Relaxed surfaces of Ti3Fe2O9 (C2/c)

Miller indices refer to the conventional cell with roughly a = 17.1 Å, b = 5.0 Å, c = 7.1 Å, beta = 106.8°. A slab's termination, or an adsorbate's site, needn't be the most stable one. Unless it was free, the lattice is the bulk crystal's, which may come from another functional.

A (001) slab with O2H added as an adsorbate (16 Fe, 1 H, 74 O and 24 Ti atoms, net moment 1 μB), relaxed in r2SCAN with the first 31 atoms held:
115
Lattice="4.9736 0 0 0 17.0858 0 0 0 28.2941" pbc="T T F"
O 3.967 0.254 6.149
O 3.383 5.354 6.639
O 0.946 13.779 6.66
O 1.613 1.416 6.91
O 4.151 9.789 7.025
Fe 2.522 16.649 7.119
O 0.774 6.395 7.177
O 3.308 14.831 7.25
Fe 4.841 8.004 7.422
Ti 4.915 0.898 7.481
O 4.158 2.762 7.536
Ti 4.746 4.538 7.534
O 1.762 11.209 7.566
Ti 2.364 13.134 7.561
O 0.762 16.193 7.85
O 3.079 7.709 7.958
O 1.565 4.118 8.131
Ti 2.365 5.896 8.073
Ti 2.633 9.611 8.081
Ti 4.956 14.511 8.079
O 4.128 12.59 8.18
Fe 2.421 2.426 8.368
Fe 0.1 11.062 8.543
O 3.297 0.407 8.663
O 0.858 8.946 8.73
O 4.046 5.172 9.067
O 1.607 13.657 9.098
O 0.931 1.48 9.456
O 3.488 10.057 9.596
O 1.619 6.281 9.968
O 4.133 14.8 9.98
O 3.322 2.537 10.274
Fe 2.531 0.433 10.444
O 0.873 11.066 10.393
Fe 0.084 9.009 10.615
O 4.134 7.374 10.696
O 1.654 15.88 10.692
Ti 0.054 5.522 10.801
Ti 2.587 14.136 10.782
Ti 0.025 1.931 10.995
O 0.753 3.785 11.02
O 3.259 12.323 11.117
O 4.261 0.177 11.311
O 1.809 8.733 11.379
Ti 2.492 10.59 11.396
Ti 2.521 6.954 11.598
O 3.355 5.152 11.693
O 0.888 13.716 11.734
Ti 0.062 15.53 11.708
Fe 2.491 3.484 11.827
O 1.698 1.442 11.991
Fe 0.011 12.115 11.964
O 4.197 9.98 12.114
O 0.859 6.214 12.422
O 3.374 14.767 12.441
O 4.064 2.485 12.838
O 1.587 11.04 12.964
O 3.353 7.304 13.375
O 0.889 15.875 13.377
O 1.696 3.535 13.685
Fe 2.464 1.412 13.809
O 4.19 12.089 13.802
Fe 0.012 10.022 13.955
O 0.876 8.366 14.099
O 3.379 16.915 14.113
Ti 0.045 6.55 14.178
Ti 2.49 15.157 14.159
Ti 4.964 2.925 14.397
O 4.29 4.79 14.433
O 1.792 13.352 14.474
O 0.762 1.198 14.71
O 3.248 9.748 14.771
Ti 2.53 11.6 14.759
Ti 2.558 7.99 14.974
O 1.653 6.149 15.104
O 4.138 14.757 15.124
Fe 2.559 4.499 15.193
Ti 0 16.556 15.226
Fe 0.049 13.132 15.293
O 3.34 2.45 15.402
O 0.843 10.976 15.511
O 4.117 7.262 15.83
O 1.646 15.804 15.837
O 0.999 3.446 16.212
O 3.424 12.052 16.345
O 1.57 8.376 16.721
O 4.102 16.954 16.812
O 3.336 4.578 17.07
O 0.858 13.115 17.06
Fe 2.565 2.401 17.235
Fe 0.006 11.082 17.335
O 1.604 0.867 17.639
Ti 0.129 3.893 17.724
Ti 4.863 7.627 17.702
O 4.082 9.444 17.676
Ti 2.492 16.198 17.68
O 0.587 5.821 17.836
O 3.362 14.413 17.916
O 4.213 2.301 18.198
Ti 2.275 8.989 18.25
Ti 2.482 12.663 18.192
O 1.72 10.806 18.251
Fe 2.348 5.517 18.366
O 0.79 15.631 18.484
O 3.263 7.142 18.593
Fe 0.045 13.964 18.614
Ti 4.9 0.461 18.742
O 1.64 3.733 18.776
O 4.17 12.248 18.854
O 0.912 8.194 19.145
O 3.359 16.739 19.217
O 1.436 13.346 19.521
O 0.846 0.401 20.391
O 4.8 1.387 20.67
H 4.102 0.861 21.101

A (001) slab (16 Fe, 72 O and 24 Ti atoms), relaxed in r2SCAN with the first 31 atoms held:
112
Lattice="4.9736 0 0 0 17.0858 0 0 0 28.2941" pbc="T T F"
O 3.967 0.254 6.149
O 3.383 5.354 6.639
O 0.946 13.779 6.66
O 1.613 1.416 6.91
O 4.151 9.789 7.025
Fe 2.522 16.649 7.119
O 0.774 6.395 7.177
O 3.308 14.831 7.25
Fe 4.841 8.004 7.422
Ti 4.915 0.898 7.481
O 4.158 2.762 7.536
Ti 4.746 4.538 7.534
O 1.762 11.209 7.566
Ti 2.364 13.134 7.561
O 0.762 16.193 7.85
O 3.079 7.709 7.958
O 1.565 4.118 8.131
Ti 2.365 5.896 8.073
Ti 2.633 9.611 8.081
Ti 4.956 14.511 8.079
O 4.128 12.59 8.18
Fe 2.421 2.426 8.368
Fe 0.1 11.062 8.543
O 3.297 0.407 8.663
O 0.858 8.946 8.73
O 4.046 5.172 9.067
O 1.607 13.657 9.098
O 0.931 1.48 9.456
O 3.488 10.057 9.596
O 1.619 6.281 9.968
O 4.133 14.8 9.98
O 3.323 2.539 10.269
Fe 2.524 0.436 10.444
O 0.869 11.061 10.396
Fe 0.077 9.014 10.614
O 4.132 7.374 10.695
O 1.65 15.877 10.688
Ti 0.057 5.539 10.796
Ti 2.557 14.088 10.813
Ti 0.027 1.949 10.991
O 0.751 3.787 11.016
O 3.259 12.316 11.115
O 4.26 0.177 11.304
O 1.804 8.729 11.379
Ti 2.479 10.572 11.41
Ti 2.522 6.95 11.614
Ti 0.029 15.521 11.608
O 3.354 5.154 11.691
O 0.889 13.702 11.728
Fe 2.489 3.491 11.821
O 1.701 1.446 11.986
Fe 0 12.097 11.992
O 4.191 9.977 12.119
O 0.857 6.217 12.419
O 3.367 14.75 12.432
O 4.068 2.487 12.832
O 1.581 11.034 12.964
O 3.344 7.304 13.377
O 0.881 15.857 13.365
O 1.705 3.543 13.678
Fe 2.486 1.423 13.804
O 4.188 12.074 13.81
Fe 0.002 10.03 13.976
O 0.867 8.366 14.104
O 3.376 16.905 14.07
Ti 0.035 6.57 14.18
Ti 2.515 15.085 14.187
Ti 4.966 2.949 14.388
O 4.291 4.791 14.418
O 1.774 13.343 14.494
O 0.772 1.205 14.682
O 3.238 9.733 14.78
Ti 2.514 11.572 14.808
Ti 2.544 7.982 15
Ti 0.07 16.517 14.984
O 1.645 6.146 15.1
O 4.137 14.73 15.107
Fe 2.563 4.508 15.182
O 3.356 2.459 15.401
Fe 0.037 13.084 15.353
O 0.837 10.98 15.527
O 4.105 7.24 15.827
O 1.646 15.808 15.818
O 1.001 3.462 16.201
O 3.42 12.039 16.341
O 1.558 8.349 16.729
O 4.094 16.952 16.699
O 3.344 4.575 17.067
O 0.811 13.113 17.133
Fe 2.587 2.458 17.252
Fe 4.908 11.094 17.433
O 1.642 0.929 17.616
Ti 0.146 3.908 17.716
Ti 4.851 7.623 17.721
O 4.052 9.403 17.664
Ti 2.47 16.094 17.716
O 0.591 5.811 17.837
O 3.25 14.411 17.945
Ti 4.852 0.386 18.238
O 4.248 2.31 18.23
Ti 2.259 8.98 18.261
O 1.671 10.759 18.261
Ti 2.426 12.623 18.318
Fe 2.353 5.516 18.375
O 0.822 15.774 18.546
O 3.26 7.124 18.619
Fe 0.035 13.958 18.676
O 1.661 3.732 18.774
O 4.1 12.105 18.888
O 3.433 16.826 19.136
O 0.896 8.166 19.155
O 1.479 13.265 19.65
